Relaxed structures from a DFT study of HfCp2Me2 adsorbed on bare monoclinic WO3(001)

They can include metastable forms and reference structures, such as a clean host or a free molecule. Learned potentials proposed many of the starting structures, and made any amorphous part.

A slab (C12H16HfO96W32), relaxed in r2SCAN+rVV10 with the first 64 atoms held:
157
Lattice="10.4162 0 0 -0.0416 10.4161 0 0 0 37" pbc="T T F"
O 4.424 1.112 5
O 9.318 1.441 5.007
O 9.612 6.32 5
O 4.089 6.649 5.007
W 4.149 1.048 6.661
W 9.277 1.123 6.662
O 8.126 4.812 6.746
O 2.88 4.854 6.699
W 4.048 6.331 6.662
W 9.336 6.256 6.661
O 2.897 10.02 6.746
O 8.067 10.062 6.699
O 2.665 2.281 6.782
O 5.561 5.127 6.781
O 7.852 7.489 6.782
O 0.332 10.335 6.781
O 7.856 2.3 7.171
O 0.109 2.528 7.24
O 5.28 2.561 7.194
O 0.368 5.108 7.168
O 2.628 7.508 7.171
O 5.297 7.737 7.24
O 0.051 7.769 7.194
O 5.555 10.316 7.168
W 1.564 3.659 7.407
W 6.673 3.763 7.408
W 6.751 8.867 7.407
W 1.444 8.971 7.408
O 9.296 0.739 8.964
O 3.805 1.02 8.976
O 4.067 5.947 8.964
O 8.992 6.228 8.976
O 1.916 3.687 9.095
O 6.723 4.072 9.104
O 7.103 8.895 9.095
O 1.494 9.28 9.104
W 4.215 0.994 10.665
W 9.344 1.102 10.664
O 0.459 2.131 10.727
O 5.624 2.179 10.667
O 8.207 2.538 10.728
O 0.05 4.708 10.725
W 9.402 6.202 10.665
W 4.115 6.31 10.664
O 5.646 7.339 10.727
O 0.395 7.387 10.667
O 2.978 7.746 10.728
O 5.237 9.916 10.725
O 3.039 2.491 11.233
O 5.211 4.751 11.222
O 2.626 5.152 11.223
O 8.226 7.699 11.233
O -0.018 9.959 11.222
O 7.813 10.36 11.223
W 1.601 3.622 11.293
W 6.707 3.693 11.293
O 7.883 5.107 11.284
W 6.788 8.83 11.293
W 1.478 8.902 11.293
O 2.654 10.315 11.284
O 4.554 1.029 12.857
O 9.432 1.367 12.868
O 9.741 6.237 12.857
O 4.203 6.575 12.868
O 6.75 3.26 12.987
O 1.203 3.606 12.992
O 1.518 8.456 12.975
O 6.379 8.819 12.988
W 9.481 0.913 14.547
W 4.135 1.002 14.545
W 9.328 6.226 14.549
O 2.713 2.144 14.577
O 3.058 4.722 14.572
O 5.744 5.083 14.611
W 4.241 6.128 14.55
O 7.899 7.352 14.562
O 3.092 9.884 14.618
O 8.239 9.941 14.551
O 0.518 10.288 14.588
O 8.321 4.684 14.652
O 7.968 2.095 15.125
O 5.297 2.498 15.102
O 2.74 7.294 15.117
O 0.065 7.705 15.096
O 0.133 2.443 15.172
W 6.826 3.509 15.159
W 1.534 3.631 15.192
O 0.477 5.121 15.161
O 5.317 7.657 15.161
W 1.601 8.718 15.175
W 6.715 8.846 15.17
O 5.651 10.342 15.161
O 9.498 0.52 16.703
O 3.732 1.03 16.719
O 4.238 5.782 16.707
O 8.998 6.27 16.728
O 7.164 8.768 16.848
O 1.969 3.539 16.89
O 6.833 3.866 16.89
O 1.623 9.089 16.87
W 4.191 0.917 18.377
W 9.474 0.868 18.395
W 4.215 6.116 18.401
W 9.296 6.259 18.425
O 5.57 10.199 18.456
O 8.088 2.16 18.604
O 0.27 2.324 18.62
O 5.384 2.355 18.627
O 5.397 7.54 18.638
O 0.332 5.036 18.65
O 2.817 7.33 18.68
O 0.148 7.596 18.72
W 6.838 3.54 19.003
O 8.223 4.802 18.985
O 3.056 9.987 19.037
W 1.485 3.684 19.143
O 3.005 4.799 19.073
O 5.574 4.974 19.066
O 8.193 10.06 19.077
O 0.368 10.206 19.114
O 7.998 7.382 19.156
W 1.601 8.729 19.215
W 6.748 8.81 19.158
O 2.927 2.095 19.474
C 3.212 1.755 20.845
O 6.854 3.279 20.776
O 1.21 3.674 20.823
O 6.388 8.941 20.815
H 4.162 1.2 20.911
O 1.646 8.51 20.893
H 2.416 1.122 21.241
H 9.737 2.078 21.319
H 9.664 4.974 21.33
H 3.313 2.666 21.43
H 8.364 6.207 21.4
H 4.551 4.62 21.599
C 8.906 5.445 21.968
H 6.128 6.732 22.047
H 7.53 0.723 22.083
C 9.252 2.124 22.283
C 5.118 4.802 22.5
Hf 7.461 3.865 22.619
C 8.093 1.421 22.688
C 5.957 5.91 22.727
H 9.448 5.968 22.762
H 0.109 3.605 23.333
C 9.671 2.947 23.352
C 5.205 3.942 23.623
H 4.678 3.008 23.756
C 7.779 1.826 24.003
C 6.553 5.753 24.003
C 8.757 2.772 24.417
H 7.253 6.438 24.458
H 6.947 1.472 24.593
C 6.078 4.548 24.565
H 8.805 3.257 25.381
H 6.335 4.152 25.534
